Relaxed point defects in ZnRuO4 (P2/c)

Each is one defect in a periodic cell, named by the atoms that it adds and removes. Nearby atoms may have rearranged, and its site needn't be the most stable one. Unless it was free, the lattice is the bulk crystal's, which may come from another functional.

One O vacancy (O63Ru16Zn16), relaxed in r2SCAN+U:
95
Lattice="-9.1696 -5.5214 0.0032 9.1791 -5.5368 -0.0172 17.9476 -16.5898 10.0206" pbc="T T T"
O 1.296 -8.912 0.313
O 1.299 -3.41 0.333
O -3.242 -8.929 0.368
O -3.302 -3.415 0.373
O -8.085 -6.285 0.496
O -3.511 -6.259 0.545
O 5.646 -6.269 0.518
O 1.084 -6.242 0.459
Ru 2.272 -7.379 1.171
Ru 6.799 -7.428 1.246
Zn 4.557 -4.57 1.241
Ru 2.273 -12.935 1.255
Zn -0.005 -10.162 1.251
Zn 4.524 -10.132 1.276
Ru -2.326 -7.407 1.256
Zn -0.046 -4.581 1.257
O -1.15 -6.266 1.998
O 8.001 -6.321 1.982
O 3.401 -6.244 1.974
O 3.41 -11.785 2.062
O -1.346 -8.951 2.149
O 12.376 -8.955 2.13
O 3.165 -8.904 2.13
O 7.749 -8.989 2.157
O 1.168 -13.232 2.844
O 5.793 -13.238 2.821
O 1.096 -7.59 2.822
O 5.736 -7.669 2.861
O 5.575 -15.879 2.994
O 1.002 -10.401 2.986
O 10.139 -10.369 3.011
O 5.409 -10.302 3.118
Ru 6.764 -14.755 3.744
Zn 13.611 -12.001 3.746
Ru 11.304 -9.214 3.747
Ru 1.962 -8.997 3.657
Zn 4.543 -12.129 3.783
Zn -0.137 -12.019 3.753
Zn 8.934 -11.95 3.794
Ru 6.693 -9.189 3.771
O 7.922 -15.902 4.489
O 7.868 -10.34 4.505
O 12.489 -10.35 4.488
O 12.327 -13.267 4.637
O 3.076 -13.176 4.629
O 7.673 -13.225 4.647
O 16.83 -13.214 4.63
O 5.651 -14.454 5.322
O 10.278 -14.516 5.329
O 1.08 -14.473 5.373
O 14.826 -14.438 5.383
O 5.456 -17.302 5.53
O 10.031 -17.341 5.515
O 14.596 -17.25 5.487
O 10.073 -11.873 5.516
Ru 11.227 -18.469 6.248
Ru 15.789 -18.49 6.257
Ru 6.619 -18.45 6.277
Zn 8.918 -15.666 6.26
Zn 18.066 -15.69 6.259
Zn 4.36 -15.634 6.259
Ru 11.287 -12.962 6.275
Zn 13.687 -15.686 6.38
O 7.797 -17.303 7.01
O 12.389 -17.29 6.959
O 16.971 -17.275 7.012
O 12.414 -11.789 7.012
O 12.199 -19.987 7.129
O 12.201 -14.514 7.097
O 16.811 -19.995 7.172
O 16.789 -14.439 7.157
O 5.567 -18.728 7.89
O 10.179 -18.729 7.877
O 14.727 -18.746 7.861
O 19.397 -18.735 7.88
O 9.988 -21.424 8
O 14.548 -21.406 8.021
O 19.154 -21.422 8.002
O 14.589 -15.893 8.112
Zn 18.012 -23.062 8.734
Ru 11.124 -20.267 8.74
Zn 17.974 -17.579 8.724
Zn 13.436 -23.059 8.787
Ru 15.727 -20.264 8.761
Ru 20.304 -20.267 8.755
Zn 13.434 -17.53 8.76
Ru 15.773 -14.717 8.793
O 12.307 -21.378 9.516
O 16.896 -21.403 9.506
O 21.503 -21.394 9.49
O 16.946 -15.865 9.519
O 21.285 -24.25 9.636
O 16.686 -24.244 9.648
O 16.64 -18.744 9.667
O 21.292 -18.745 9.689
